Relaxed point defects in Be2SnSiAs4 (I-4)

Each is one defect in a periodic cell, named by the atoms that it adds and removes. Nearby atoms may have rearranged, and its site needn't be the most stable one. Unless it was free, the lattice is the bulk crystal's, which may come from another functional.

In in place of one Si atom (As64Be32InSi15Sn16, charge -1), relaxed in r2SCAN:
128
Lattice="10.948 10.948 0 -10.948 10.948 0 0 10.948 10.9736" pbc="T T T"
Be 0.003 0.006 0.001
Be -5.471 5.481 0.006
Be 0.001 5.483 0.001
Be 5.479 5.477 -0.001
Sn -2.737 8.213 0.001
Be -0.03 10.916 0.037
Be -5.471 10.958 0.005
Be 5.471 10.96 0
Sn -2.74 13.639 0.003
Sn -8.211 13.673 0.002
Sn 2.735 13.713 0.005
Sn 8.206 13.675 0.004
Be 0.032 16.467 0.035
Sn 2.734 19.136 0.003
As -1.19 4.215 1.44
As -6.665 9.686 1.433
As 4.281 9.687 1.439
As -6.664 15.163 1.442
As -1.186 15.158 1.426
As -1.193 20.638 1.441
As -4.293 6.739 1.456
As 1.181 6.731 1.465
As -1.189 9.662 1.479
As -9.77 12.207 1.464
As -4.304 12.207 1.479
As 1.18 12.209 1.451
As 6.653 12.204 1.466
As 4.292 15.165 1.457
As -4.292 17.679 1.462
As 1.178 17.705 1.502
Si -2.741 5.48 2.737
Be -5.472 8.226 2.745
Be 5.474 8.221 2.745
Si -8.209 10.943 2.737
Si 2.729 10.949 2.738
Be -5.462 13.693 2.736
Be 0.003 13.697 2.737
Be 5.462 13.699 2.735
Si -2.731 16.414 2.736
Be 0 2.75 2.753
Be -0.004 8.211 2.756
Si -2.744 10.946 2.75
Si -8.219 16.414 2.751
Si 2.741 16.426 2.754
Be 0.005 19.183 2.752
Si -2.734 21.9 2.751
As -1.475 7.031 4.027
As -3.998 9.396 4.041
As 1.482 9.391 4.032
As -6.922 12.5 4.004
As -1.474 12.499 4.041
As 3.997 12.493 4.04
As -9.471 14.866 4.047
As -3.991 14.87 4.032
As 1.483 14.867 4.034
As 6.93 14.866 3.994
As -6.95 17.967 4.043
As -1.476 17.97 4.038
As 4.005 17.973 4.05
As -3.993 20.342 4.034
As 1.482 20.332 4.017
As -1.473 23.446 4.054
Be -2.734 8.22 5.482
Be 2.733 8.213 5.489
Sn -0.004 10.934 5.486
Be -8.174 13.663 5.452
Be -2.737 13.692 5.487
Be 2.741 13.693 5.487
Be 8.172 13.724 5.451
Sn -5.48 16.405 5.496
Sn -0.002 16.413 5.487
Sn 5.484 16.41 5.488
Sn 10.906 16.408 5.489
Be -2.731 19.168 5.488
Be 2.737 19.168 5.483
Sn -5.477 21.886 5.495
Sn 0.032 21.882 5.482
Sn 5.459 21.889 5.488
As 1.689 23.271 6.827
As -3.932 12.426 6.927
As 1.547 12.424 6.927
As 3.921 14.944 6.949
As -9.41 17.89 6.921
As -3.927 17.902 6.927
As 1.545 17.903 6.928
As 7.013 17.919 6.931
As -1.552 20.424 6.942
As -3.922 23.378 6.924
As -1.705 25.99 6.861
As -1.557 9.467 6.952
As -7.041 14.937 6.952
As -1.559 14.944 6.952
As -7.034 20.411 6.951
As 3.922 20.402 6.953
Be -2.739 10.96 8.229
Be 2.739 10.956 8.233
Si -0.001 13.684 8.231
Be -2.738 16.437 8.234
Be 2.742 16.437 8.228
Be 8.186 16.465 8.215
Si -5.476 19.157 8.238
Si -0.005 19.164 8.23
Si 5.472 19.16 8.225
Be -2.765 21.881 8.249
Be 2.763 21.884 8.211
Si -5.469 24.633 8.231
In -0.002 24.625 8.232
Si 5.465 24.629 8.233
Si 0.001 30.099 8.231
Be -8.184 16.459 8.251
As -1.256 12.13 9.52
As -4.214 15.233 9.528
As 1.264 15.236 9.527
As -6.712 17.611 9.518
As -1.256 17.608 9.521
As 4.222 17.604 9.521
As -9.685 20.703 9.529
As -4.228 20.702 9.524
As 1.256 20.716 9.528
As 6.732 20.71 9.528
As -6.727 23.078 9.519
As 4.208 23.086 9.53
As -4.205 26.175 9.534
As -1.25 28.546 9.522
As -1.361 22.93 9.618
As 1.36 26.324 9.619
Sn 2.73 19.149 10.968
Sn -2.736 30.095 10.968

In in place of one Si atom (As64Be32InSi15Sn16, atomic moments summing to 0.6 μB), relaxed in r2SCAN:
128
Lattice="10.948 10.948 0 -10.948 10.948 0 0 10.948 10.9736" pbc="T T T"
Be 0 5.477 0.002
Sn -2.743 8.206 0.006
Sn 2.726 8.204 0.001
Be -5.478 10.949 0.008
Be -0.033 10.905 0.039
Be 10.943 10.949 0.005
Be 5.462 10.952 0.001
Sn -2.745 13.644 0.015
Sn -8.216 13.677 0.009
Sn 2.732 13.703 0.012
Sn 8.205 13.67 0.008
Be -5.473 16.42 0.003
Be 5.474 16.419 0.008
Be 0.016 16.461 0.041
Sn -2.745 19.149 0.006
Sn 2.73 19.14 0.005
As -1.191 4.218 1.444
As -6.669 9.686 1.441
As 4.278 9.69 1.447
As -6.666 15.166 1.447
As -1.187 15.159 1.439
As -4.297 6.735 1.462
As 1.181 6.727 1.467
As -1.193 9.66 1.482
As -9.769 12.199 1.466
As -4.311 12.207 1.478
As 1.17 12.211 1.453
As 6.647 12.204 1.464
As 4.292 15.165 1.462
As -4.297 17.678 1.467
As 1.178 17.705 1.501
As -1.196 20.64 1.45
Be 5.469 8.216 2.747
Si 2.721 10.947 2.742
Be -5.467 13.691 2.737
Be -0.007 13.689 2.747
Be 5.454 13.678 2.741
Be 10.943 13.688 2.747
Si -2.736 16.413 2.743
Si 8.207 16.424 2.745
Be 5.468 19.165 2.747
Be -0.003 8.203 2.756
Si -2.752 10.941 2.752
Si -8.221 16.409 2.76
Si 2.736 16.418 2.76
Be -0.009 19.171 2.753
Si -2.741 21.901 2.755
Si 2.736 21.887 2.75
As -1.479 7.038 4.031
As -4.006 9.394 4.046
As 1.474 9.391 4.038
As -6.921 12.501 4.009
As -1.483 12.493 4.047
As 3.991 12.489 4.048
As -9.483 14.863 4.049
As -4 14.873 4.038
As 1.475 14.864 4.042
As 6.921 14.874 4.01
As -6.951 17.968 4.045
As -1.481 17.97 4.047
As -3.999 20.345 4.039
As 1.471 20.326 4.023
As 4 17.971 4.053
As -1.471 23.446 4.058
Be 2.731 8.207 5.489
Sn -0.004 10.937 5.493
Be -8.175 13.661 5.452
Be -2.742 13.688 5.489
Be 2.733 13.683 5.492
Be 8.172 13.698 5.461
Sn -5.485 16.406 5.499
Sn -0.01 16.41 5.493
Sn 5.47 16.413 5.501
Sn 10.912 16.417 5.484
Be -2.739 19.163 5.49
Be 2.734 19.16 5.486
Be 8.207 19.159 5.488
Sn -5.478 21.887 5.499
Sn 0.029 21.878 5.491
Sn 5.456 21.888 5.492
As 1.687 23.279 6.829
As -1.561 9.467 6.949
As -3.932 12.425 6.931
As 1.547 12.423 6.939
As -9.411 17.898 6.929
As -3.93 17.902 6.931
As 1.541 17.901 6.928
As 7.008 17.919 6.938
As -7.035 20.411 6.949
As -1.553 20.421 6.947
As -3.927 23.376 6.934
As -1.705 26.004 6.852
As -7.042 14.937 6.953
As -1.565 14.942 6.955
As 3.911 14.939 6.953
As 3.92 20.399 6.956
Si -0.007 13.682 8.236
Be -2.746 16.43 8.237
Be 2.733 16.431 8.23
Be -8.188 16.452 8.249
Be 8.177 16.454 8.223
Si -5.481 19.154 8.239
Si -0.006 19.155 8.236
Si 5.466 19.155 8.239
Be -8.211 21.896 8.237
Be -2.776 21.867 8.247
Be 2.751 21.871 8.213
Be 8.204 21.901 8.231
Si -5.479 24.628 8.239
In -0.002 24.621 8.243
Si 5.465 24.628 8.235
Si -0.006 30.101 8.238
As -1.264 12.128 9.524
As -4.215 15.229 9.536
As 1.261 15.234 9.53
As -6.719 17.613 9.528
As -1.264 17.604 9.527
As 4.209 17.601 9.529
As -9.689 20.706 9.536
As -4.232 20.697 9.533
As 1.251 20.714 9.533
As 6.729 20.712 9.535
As -6.738 23.077 9.529
As 4.199 23.087 9.527
As -4.211 26.173 9.538
As -1.264 28.551 9.529
As -1.373 22.935 9.621
As 1.363 26.338 9.632

Tl in place of one Be atom (As24Be11Si6Sn6Tl, charge +1), relaxed in r2SCAN:
48
Lattice="2.737 -8.211 -5.4868 2.737 8.211 -5.4868 8.211 -2.737 5.4868" pbc="T T T"
Be 5.467 -2.755 -8.246
Si 8.259 -0.05 -8.22
Tl 5.478 2.732 -8.215
As 3.997 -3.927 -6.941
As 6.941 -1.569 -6.95
As 3.797 1.342 -6.747
Sn 5.525 -5.448 -5.533
Be 8.207 -2.754 -5.511
Sn 10.877 -0.032 -5.536
Sn 5.505 -0.066 -5.427
Be 8.269 2.713 -5.444
Sn 5.444 5.541 -5.41
As 4.087 -7.158 -4.234
As 7.031 -3.993 -4.026
As 12.493 -4.006 -4.043
As 3.921 -1.507 -4.004
As 9.372 -1.487 -4.041
As 7.036 1.488 -4.041
As 3.922 3.974 -4.037
Be 8.196 -5.501 -2.758
Si 10.885 -2.802 -2.784
Be 8.233 0.02 -2.753
Si 5.49 2.739 -2.754
Si 5.541 -2.67 -2.741
Be 2.755 0.014 -2.745
Si 10.903 2.783 -2.736
Be 8.205 5.471 -2.745
As 9.669 -9.761 -1.453
As 6.708 -6.657 -1.468
As 9.64 -4.305 -1.469
As 1.275 -1.19 -1.473
As 4.243 1.194 -1.468
As 9.69 1.197 -1.453
As 6.741 4.282 -1.452
As 6.79 -1.143 -1.439
As 4.404 -4.087 -1.247
Be 10.98 -5.421 -0.072
Be 10.9 5.405 -0.078
Sn 8.216 -2.732 0.01
Be 5.492 0.006 -0.018
Be 10.881 0.016 0.041
Sn 8.201 2.73 -0.001
As 9.583 -6.55 1.256
As 6.649 -4.189 1.472
As 4.335 -1.251 1.47
As 9.735 -1.252 1.488
As 6.657 1.251 1.45
Si 8.189 0.003 2.756

Tl in place of one Be atom (As24Be11Si6Sn6Tl, charge -1), loosely relaxed in r2SCAN:
48
Lattice="2.737 -8.211 -5.4868 2.737 8.211 -5.4868 8.211 -2.737 5.4868" pbc="T T T"
Be 5.454 -2.77 -8.256
Si 8.245 -0.056 -8.231
Tl 5.445 2.734 -8.2
As 3.979 -3.918 -6.952
As 6.95 -1.611 -6.97
As 3.769 1.356 -6.769
Be 2.779 -2.688 -5.566
Sn 5.522 -5.451 -5.522
Be 8.197 -2.766 -5.526
Sn 10.861 -0.042 -5.537
Be 8.264 2.707 -5.457
Sn 5.492 -0.072 -5.443
Sn 5.434 5.536 -5.411
As 4.054 -7.196 -4.246
As 7.064 -3.973 -4.019
As 12.501 -3.999 -4.045
As 3.89 -1.525 -3.999
As 9.329 -1.521 -4.041
As 7.049 1.5 -4.047
As 3.879 3.943 -4.034
Be 8.19 -5.511 -2.75
Si 10.871 -2.802 -2.794
Be 2.744 0.01 -2.753
Be 8.219 0.01 -2.766
Si 5.481 2.734 -2.765
Be 8.194 5.463 -2.759
Si 5.539 -2.674 -2.747
Si 10.899 2.773 -2.742
As 6.678 -6.647 -1.482
As 9.657 -4.339 -1.484
As 1.248 -1.173 -1.493
As 6.767 -1.122 -1.452
As 4.249 1.167 -1.479
As 9.692 1.163 -1.479
As 6.715 4.3 -1.473
As 4.419 -4.098 -1.251
Be 10.882 5.391 -0.093
Sn 8.214 -2.744 0.007
Be 5.481 0.004 -0.028
Be 10.868 0.006 0.023
Sn 8.185 2.713 -0.007
As 9.582 -6.532 1.241
As 6.617 -4.217 1.478
As 4.352 -1.236 1.466
As 9.757 -1.235 1.492
As 6.617 1.227 1.464
Si 8.178 -0.004 2.756
As 6.935 -1.582 4.016

Sb in place of one Sn atom (As64Be32SbSi16Sn15, charge +1), relaxed in r2SCAN:
128
Lattice="10.948 10.948 0 -10.948 10.948 0 0 10.948 10.9736" pbc="T T T"
Sn -2.732 8.202 0.012
Sn 2.739 8.201 0.001
Be 0.003 10.955 0
Sn -2.739 13.681 0.003
Sn 2.734 13.671 0.009
Sn -2.738 19.149 -0.001
As -1.19 4.21 1.442
As -6.659 9.681 1.44
As -1.184 9.694 1.444
As 4.288 9.692 1.439
As -6.659 15.169 1.439
As -1.186 15.167 1.44
As 4.287 15.165 1.44
As -1.182 20.637 1.434
As -4.291 6.725 1.46
As 1.182 6.731 1.458
As -9.765 12.208 1.452
As -4.293 12.205 1.457
As 1.178 12.202 1.463
As 6.657 12.209 1.463
As -4.292 17.679 1.459
As 1.188 17.683 1.462
Be 0.03 2.758 2.735
Si -2.732 5.476 2.747
Si 2.741 5.481 2.74
Be -5.461 8.22 2.743
Be 0.007 8.222 2.74
Be 5.476 8.221 2.736
Si 2.735 10.944 2.742
Si 8.201 10.924 2.73
Si -8.195 10.972 2.726
Si -2.736 10.952 2.742
Be -5.465 13.701 2.734
Be 0.002 13.696 2.74
Be 5.472 13.694 2.743
Si -2.74 16.419 2.741
Si 2.735 16.416 2.747
Be -0.017 19.162 2.737
As -1.47 7.028 4.04
As -3.988 9.395 4.03
As 1.48 9.394 4.032
As -6.932 12.498 4.039
As -1.468 12.497 4.039
As 4 12.495 4.038
As -9.462 14.879 4.031
As -3.99 14.865 4.031
As 1.482 14.862 4.033
As 6.956 14.867 4.027
As -6.944 17.976 4.038
As -1.47 17.963 4.039
As 4.007 17.969 4.034
As -4.001 20.343 4.035
As 1.502 20.33 4.023
As -1.487 23.465 4.033
Sn 0.002 5.473 5.486
Be -2.733 8.22 5.484
Be 2.737 8.218 5.481
Sn 0 10.938 5.488
Be -8.198 13.702 5.458
Be -2.73 13.69 5.481
Be 2.741 13.688 5.484
Be 8.202 13.702 5.507
Sn -5.474 16.411 5.48
Sn -0.001 16.402 5.486
Sn 5.475 16.411 5.494
Be -2.741 19.155 5.462
Be 2.754 19.155 5.503
Sn -5.483 21.888 5.491
Sb -0.003 21.887 5.48
Sn 5.484 21.884 5.489
As -1.556 9.469 6.946
As -3.92 12.428 6.924
As 1.551 12.426 6.926
As -1.554 14.936 6.948
As 3.913 14.943 6.946
As -9.399 17.906 6.928
As -3.924 17.901 6.931
As 1.549 17.895 6.924
As 7.028 17.903 6.926
As -7.035 20.415 6.945
As 3.926 20.414 6.946
As -3.934 23.379 6.93
As 1.559 23.393 6.929
As -1.557 25.9 6.946
As -7.031 14.939 6.951
As -1.57 20.401 6.956
Be -2.733 10.958 8.227
Be 2.742 10.962 8.228
Si -5.471 13.679 8.227
Si 0.004 13.683 8.23
Si 5.467 13.69 8.232
Be -8.207 16.439 8.224
Be -2.734 16.425 8.225
Be 2.743 16.433 8.232
Be 8.212 16.438 8.233
Si 0.021 19.145 8.248
Si -5.48 19.16 8.225
Si 5.479 19.157 8.231
Si 10.944 19.161 8.231
Be -2.744 21.93 8.234
Be 2.75 21.887 8.231
Si -0.024 24.649 8.248
As -1.253 12.129 9.515
As -4.21 15.232 9.526
As 1.267 15.236 9.526
As -6.727 17.603 9.519
As -1.264 17.602 9.519
As 4.221 17.607 9.518
As -9.682 20.711 9.521
As -4.203 20.699 9.524
As 1.269 20.712 9.53
As 6.741 20.709 9.526
As -6.728 23.08 9.521
As -1.259 23.078 9.524
As 4.213 23.081 9.517
As -4.21 26.183 9.525
As 1.275 26.183 9.526
As -1.255 28.554 9.521
Be 0.005 10.955 10.964
Be -5.47 16.426 10.97
Be 0.009 16.426 10.971
Be 5.478 16.431 10.969
Sn -8.213 19.151 10.965
Be -5.468 21.906 10.968
Be 5.477 21.9 10.969
Sn -8.207 24.629 10.972
Sn 8.214 24.618 10.967
Be 0 27.38 10.971

Sb in place of one Sn atom (As64Be32SbSi16Sn15, charge -1), relaxed in r2SCAN:
128
Lattice="10.948 10.948 0 -10.948 10.948 0 0 10.948 10.9736" pbc="T T T"
Be -0.004 0.004 0.001
Sn 2.731 8.196 0.006
Sn -8.219 13.666 0.007
Sn 8.198 13.671 0.009
Be -0.003 16.434 0.002
Sn 2.735 19.148 0.003
Sn -2.741 19.151 -0.001
As -1.188 4.226 1.435
As -6.657 9.696 1.439
As -1.186 9.687 1.442
As 4.288 9.684 1.445
As 6.614 12.2 1.436
As -6.663 15.159 1.442
As -1.191 15.164 1.442
As 4.284 15.173 1.446
As -1.199 20.644 1.446
As -4.294 6.73 1.464
As 1.175 6.721 1.465
As -9.77 12.191 1.467
As -4.293 12.204 1.462
As 1.183 12.205 1.459
As -4.296 17.674 1.459
As 1.173 17.674 1.458
Be -0.015 2.748 2.722
Be -5.476 8.225 2.743
Be 0.001 8.218 2.746
Be 5.471 8.216 2.742
Si -2.739 10.942 2.745
Si 2.737 10.946 2.743
Si 8.185 10.967 2.72
Be -5.473 13.695 2.747
Be 0 13.696 2.743
Be 5.472 13.697 2.739
Si -8.217 16.41 2.747
Si -2.743 16.416 2.746
Si 2.733 16.429 2.749
Si 8.211 16.418 2.75
Be -0.009 19.168 2.734
Si 2.736 21.88 2.753
As -1.563 23.502 3.949
As -1.474 7.021 4.046
As -3.997 9.393 4.039
As 1.485 9.389 4.035
As -6.954 12.498 4.04
As -1.479 12.499 4.04
As 3.999 12.498 4.039
As -9.475 14.845 4.028
As 6.969 14.848 4.032
As -4.003 14.872 4.038
As 1.48 14.868 4.034
As -6.948 17.96 4.034
As -1.478 17.972 4.03
As 3.986 17.991 4.039
As -3.99 20.341 4.018
As 1.515 20.271 3.998
Be 2.745 8.212 5.481
Sn -0.003 10.935 5.487
Be -8.204 13.695 5.487
Be -2.742 13.696 5.483
Be 2.743 13.696 5.486
Be 8.211 13.689 5.485
Sn -5.478 16.417 5.516
Sn -0.006 16.417 5.487
Sn 5.477 16.414 5.464
Be -2.734 19.166 5.469
Be 2.736 19.164 5.497
Be 8.209 19.161 5.489
Sn -5.468 21.885 5.481
Sb 0.011 21.926 5.495
Sn 5.457 21.881 5.495
Sn -0.002 27.344 5.489
As -1.56 9.462 6.949
As -3.928 12.426 6.926
As 1.551 12.429 6.926
As -7.05 14.932 6.949
As -1.559 14.94 6.947
As 3.925 14.943 6.945
As -9.399 17.9 6.924
As -3.902 17.916 6.931
As 1.552 17.893 6.935
As 7.023 17.894 6.934
As -7.029 20.414 6.943
As -3.914 23.369 6.93
As -1.598 20.359 6.975
As 3.905 20.409 6.962
As 1.658 23.437 7.034
As -1.55 25.868 6.954
Be -2.739 10.958 8.227
Be 2.74 10.958 8.228
Si -0.003 13.682 8.232
Be -8.208 16.438 8.229
Be -2.731 16.435 8.232
Be 2.743 16.426 8.229
Be 8.215 16.424 8.225
Si -5.467 19.161 8.226
Si -0.005 19.151 8.228
Si 5.475 19.152 8.231
Be -2.724 21.903 8.232
Si -5.47 24.628 8.224
Si 0.034 24.64 8.246
Si 5.469 24.632 8.228
Si 0.002 30.103 8.232
Be 2.754 21.905 8.261
As -1.262 12.13 9.522
As -4.212 15.234 9.524
As 1.265 15.232 9.525
As -6.724 17.608 9.518
As -1.247 17.594 9.526
As 4.218 17.6 9.523
As -9.685 20.71 9.527
As -4.209 20.713 9.527
As 1.261 20.699 9.525
As 6.731 20.706 9.52
As -6.728 23.077 9.52
As -1.238 23.08 9.516
As 4.232 23.079 9.532
As -4.21 26.177 9.525
As 1.264 26.209 9.54
As -1.259 28.548 9.517
Be -5.47 16.43 10.972
Be 0.004 16.426 10.972
Be 5.476 16.424 10.972
Sn -2.736 19.145 10.972
Be -5.469 21.905 10.971
Be 0.007 21.9 10.971
Be 5.469 21.896 10.965
Sn -2.731 24.615 10.969
Sn 2.737 24.63 10.972

Sb in place of one Sn atom (As64Be32SbSi16Sn15, atomic moments summing to 0.5 μB), relaxed in r2SCAN:
128
Lattice="10.948 10.948 0 -10.948 10.948 0 0 10.948 10.9736" pbc="T T T"
Sn -2.734 8.2 0.004
Sn 2.734 8.197 0.002
Be 0.004 10.953 -0.001
Sn -8.214 13.672 0.003
Sn -2.736 13.673 -0.001
Sn 2.735 13.677 0.006
Be -0.001 16.433 0
Sn -2.742 19.15 0.001
As -1.191 4.219 1.435
As -6.658 9.69 1.438
As -1.187 9.69 1.443
As 4.285 9.687 1.44
As 6.63 12.208 1.445
As -6.663 15.163 1.441
As -1.19 15.166 1.44
As 4.284 15.17 1.442
As -1.192 20.641 1.441
As -4.292 6.729 1.462
As 1.179 6.726 1.462
As -9.769 12.2 1.462
As -4.294 12.205 1.46
As 1.179 12.204 1.462
As -4.295 17.676 1.461
As 1.18 17.678 1.46
Be 0 2.753 2.729
Be -5.469 8.224 2.743
Be 0.004 8.22 2.743
Be 5.474 8.22 2.74
Si -8.206 10.948 2.741
Si -2.738 10.947 2.744
Si 2.735 10.945 2.742
Si 8.189 10.952 2.72
Be -5.471 13.697 2.742
Be 0 13.697 2.741
Be 5.47 13.697 2.742
Si -8.213 16.418 2.745
Si -2.741 16.417 2.744
Si 2.733 16.422 2.749
Si 8.213 16.422 2.748
Be -0.011 19.164 2.735
As -1.472 7.025 4.044
As -3.993 9.395 4.035
As 1.481 9.392 4.034
As -6.945 12.497 4.041
As -1.474 12.498 4.04
As 3.998 12.496 4.039
As -9.471 14.86 4.03
As -3.998 14.869 4.034
As 1.479 14.865 4.034
As 6.959 14.861 4.031
As -6.946 17.968 4.037
As -1.475 17.968 4.036
As 3.996 17.98 4.037
As -3.995 20.345 4.026
As 1.509 20.295 4.008
As -1.533 23.484 3.985
Be -2.737 8.217 5.487
Be 2.741 8.215 5.481
Sn -0.002 10.937 5.487
Be -8.2 13.7 5.478
Be -2.736 13.694 5.482
Be 2.741 13.693 5.486
Be 8.206 13.695 5.492
Sn -5.476 16.415 5.497
Sn -0.004 16.408 5.485
Sn 5.473 16.413 5.48
Be -2.739 19.16 5.468
Be 2.744 19.16 5.498
Sn -5.477 21.887 5.486
Sb 0.004 21.906 5.492
Sn 5.47 21.883 5.493
Sn -0.001 27.357 5.487
As -1.557 9.466 6.948
As -3.924 12.427 6.924
As 1.549 12.428 6.926
As -7.038 14.94 6.95
As -1.556 14.939 6.947
As 3.919 14.943 6.947
As -9.401 17.903 6.925
As -3.916 17.908 6.93
As 1.547 17.894 6.928
As 7.023 17.898 6.929
As -7.033 20.416 6.944
As -3.924 23.372 6.928
As -1.552 25.883 6.949
As -1.586 20.373 6.969
As 3.916 20.412 6.954
As 1.616 23.42 6.989
Be -2.736 10.958 8.227
Be 2.741 10.96 8.228
Si -5.475 13.682 8.227
Si 0 13.683 8.232
Si 5.473 13.684 8.227
Be -8.208 16.44 8.228
Be -2.734 16.43 8.228
Be 2.741 16.43 8.23
Be 8.213 16.43 8.228
Si 0.006 19.149 8.239
Si -5.474 19.162 8.226
Si 5.475 19.154 8.232
Si 10.946 19.158 8.233
Be -2.732 21.914 8.232
Be 2.753 21.9 8.248
Si 0.009 24.644 8.246
As -1.258 12.13 9.518
As -4.212 15.234 9.525
As 1.266 15.234 9.526
As -6.726 17.608 9.519
As -1.256 17.598 9.522
As 4.219 17.601 9.521
As -9.685 20.711 9.525
As -4.206 20.708 9.526
As 1.266 20.706 9.529
As 6.736 20.707 9.524
As -6.728 23.079 9.52
As -1.249 23.08 9.52
As 4.223 23.083 9.527
As -4.21 26.18 9.526
As 1.269 26.197 9.536
As -1.259 28.551 9.52
Be 0 10.954 10.97
Be -5.47 16.43 10.971
Be 0.005 16.427 10.971
Be 5.477 16.427 10.971
Be -5.469 21.905 10.97
Be 5.471 21.898 10.966
Sn 8.205 24.619 10.972
Sn 2.734 30.099 10.971

Ti in place of one Sn atom (As24Be12Si6Sn5Ti), loosely relaxed in r2SCAN:
48
Lattice="2.737 -8.211 -5.4868 2.737 8.211 -5.4868 8.211 -2.737 5.4868" pbc="T T T"
Be 5.474 -2.733 -8.224
Si 8.213 0.002 -8.219
As 4 -3.924 -6.93
As 6.919 -1.489 -6.892
As 4.046 1.489 -6.889
Sn 5.475 -5.467 -5.48
Be 8.202 -2.742 -5.482
Ti 5.487 0.003 -5.503
Be 2.746 2.729 -5.481
Be 8.204 2.712 -5.505
Sn 5.476 5.467 -5.489
As 4.015 -1.425 -4.087
As 6.943 1.433 -4.073
As 3.929 -6.964 -4.04
As 7.031 -3.998 -4.026
As 12.497 -3.999 -4.038
As 9.41 -1.493 -4.038
As 3.914 3.999 -4.031
Be 2.748 0.004 -2.761
Be 8.211 -0.021 -2.758
Be 8.203 5.464 -2.753
Be 2.749 -5.483 -2.749
Be 8.22 -5.482 -2.749
Si 5.486 -2.724 -2.748
Si 10.956 -2.741 -2.732
Si 5.454 2.727 -2.745
As 9.679 -9.767 -1.452
As 4.217 -4.281 -1.46
As 1.281 -1.192 -1.462
As 9.687 1.171 -1.459
As 6.721 4.282 -1.456
As 6.752 -6.661 -1.446
As 9.68 -4.288 -1.447
As 6.744 -1.19 -1.44
As 4.197 1.188 -1.441
Sn 8.218 -8.212 0.003
Be 10.951 -5.461 -0.013
Sn 8.207 -2.745 0.01
Be 5.471 -0.006 -0.01
Sn 8.211 2.733 -0.009
As 6.663 1.248 1.448
As 9.775 -6.728 1.454
As 6.651 -4.239 1.453
As 4.279 -1.259 1.453
As 9.755 -1.255 1.455
Si 8.216 -5.48 2.743
Si 8.208 0 2.75
Be 8.217 -2.745 5.466

Ti in place of one Sn atom (As24Be12Si6Sn5Ti, charge -2, atomic moments summing to 1.4 μB), loosely relaxed in r2SCAN:
48
Lattice="2.737 -8.211 -5.4868 2.737 8.211 -5.4868 8.211 -2.737 5.4868" pbc="T T T"
Be 5.495 -2.738 -8.246
Si 8.206 -0.039 -8.225
Be 5.463 2.729 -8.244
As 4.01 -3.908 -6.934
As 6.9 -1.508 -6.928
As 4.047 1.516 -6.923
Sn 5.485 -5.468 -5.479
Be 2.747 -2.707 -5.492
Be 8.164 -2.719 -5.509
Ti 5.476 0 -5.491
Sn 10.932 -0.002 -5.469
Be 2.773 2.714 -5.506
Be 8.198 2.687 -5.477
Sn 5.475 5.447 -5.482
As 3.931 -6.966 -4.044
As 7.025 -3.979 -4.016
As 12.485 -3.992 -4.032
As 9.362 -1.495 -4.047
As 3.969 -1.441 -4.048
As 6.982 1.429 -4.033
As 3.919 3.967 -4.032
Be 8.217 -5.473 -2.75
Be 8.202 5.467 -2.756
Si 5.439 -2.729 -2.736
Si 10.952 -2.69 -2.739
Be 2.753 -0.026 -2.742
Be 8.212 0 -2.749
Si 5.506 2.729 -2.749
Si 10.952 2.72 -2.734
As 9.679 -9.76 -1.452
As 6.74 -6.666 -1.462
As 9.691 -4.277 -1.463
As 4.215 -4.321 -1.439
As 1.266 -1.193 -1.438
As 6.756 -1.202 -1.441
As 4.212 1.191 -1.443
As 9.7 1.158 -1.437
As 6.709 4.321 -1.439
Sn 8.218 -2.744 0.023
Be 5.49 -0.005 -0.028
Sn 8.214 2.752 -0.034
Be 10.942 5.466 -0.009
As 9.774 -6.718 1.429
As 4.304 -1.253 1.423
As 6.67 1.254 1.444
As 6.654 -4.244 1.453
As 9.785 -1.254 1.465
Si 8.224 0.006 2.747

Ti in place of one Sn atom (As24Be12Si6Sn5Ti, charge -1, atomic moments summing to 0.8 μB), loosely relaxed in r2SCAN:
48
Lattice="2.737 -8.211 -5.4868 2.737 8.211 -5.4868 8.211 -2.737 5.4868" pbc="T T T"
Be 5.488 -2.735 -8.236
Si 8.21 -0.031 -8.222
Be 5.462 2.715 -8.237
As 4.004 -3.92 -6.93
As 6.903 -1.496 -6.918
As 4.035 1.487 -6.918
Sn 5.474 -5.474 -5.481
Be 2.748 -2.715 -5.487
Be 8.167 -2.727 -5.497
Ti 5.47 -0.004 -5.49
Sn 10.939 -0.009 -5.476
Be 2.763 2.706 -5.494
Be 8.188 2.68 -5.479
Sn 5.472 5.446 -5.482
As 3.933 -6.971 -4.039
As 7.021 -4 -4.022
As 12.48 -3.999 -4.033
As 9.379 -1.495 -4.043
As 3.992 -1.446 -4.044
As 6.953 1.421 -4.03
As 3.914 3.975 -4.031
Be 8.2 5.459 -2.751
Be 8.214 -5.486 -2.746
Si 5.455 -2.746 -2.735
Si 10.939 -2.72 -2.736
Be 2.75 -0.027 -2.743
Be 8.201 -0.012 -2.746
Si 5.482 2.728 -2.741
Si 10.952 2.717 -2.734
As 9.676 -9.767 -1.449
As 6.741 -6.674 -1.449
As 4.21 -4.317 -1.44
As 9.68 -4.291 -1.449
As 1.27 -1.203 -1.441
As 6.745 -1.214 -1.436
As 4.204 1.188 -1.44
As 9.69 1.162 -1.439
As 6.713 4.299 -1.435
Sn 8.207 -2.758 0.021
Be 5.478 -0.015 -0.018
Sn 8.208 2.738 -0.015
Be 10.945 5.46 -0.01
As 9.769 -6.731 1.443
As 4.288 -1.266 1.436
As 6.667 1.245 1.446
As 6.65 -4.253 1.46
As 9.764 -1.268 1.462
Si 8.215 -0.003 2.751
